Relaxed crystal structures

CaMnBi2 (P4/nmm), relaxed in r2SCAN+rVV10:
{"group": "P4/nmm", "origin": 2, "cell": {"a": 4.472, "c": 11.067}, "sites": [["Ca", "2c", 0.25, 0.25, 0.7301], ["Mn", "2a", 0.75, 0.25, 0], ["Bi", "2b", 0.75, 0.25, 0.5], ["Bi", "2c", 0.25, 0.25, 0.1597]]}

KMn2Bi2 (I4/mmm), relaxed in r2SCAN+rVV10:
{"group": "I4/mmm", "cell": {"a": 4.641, "c": 13.258}, "sites": [["K", "2a", 0, 0, 0], ["Mn", "4d", 0, 0.5, 0.25], ["Bi", "4e", 0, 0, 0.3689]]}

LiBaMnBi3 (P4/nmm), relaxed in r2SCAN+rVV10:
{"group": "P4/nmm", "origin": 2, "cell": {"a": 4.616, "c": 16.69}, "sites": [["Ba", "2c", 0.25, 0.25, 0.8035], ["Li", "2c", 0.25, 0.25, 0.4994], ["Mn", "2a", 0.75, 0.25, 0], ["Bi", "4f", 0.75, 0.25, 0.3673], ["Bi", "2c", 0.25, 0.25, 0.101]]}

NaLiMnBi3 (P4/nmm), relaxed in r2SCAN+rVV10:
{"group": "P4/nmm", "origin": 2, "cell": {"a": 4.527, "c": 15.456}, "sites": [["Na", "2c", 0.25, 0.25, 0.8233], ["Li", "2c", 0.25, 0.25, 0.4991], ["Mn", "2a", 0.75, 0.25, 0], ["Bi", "4f", 0.75, 0.25, 0.3569], ["Bi", "2c", 0.25, 0.25, 0.1116]]}
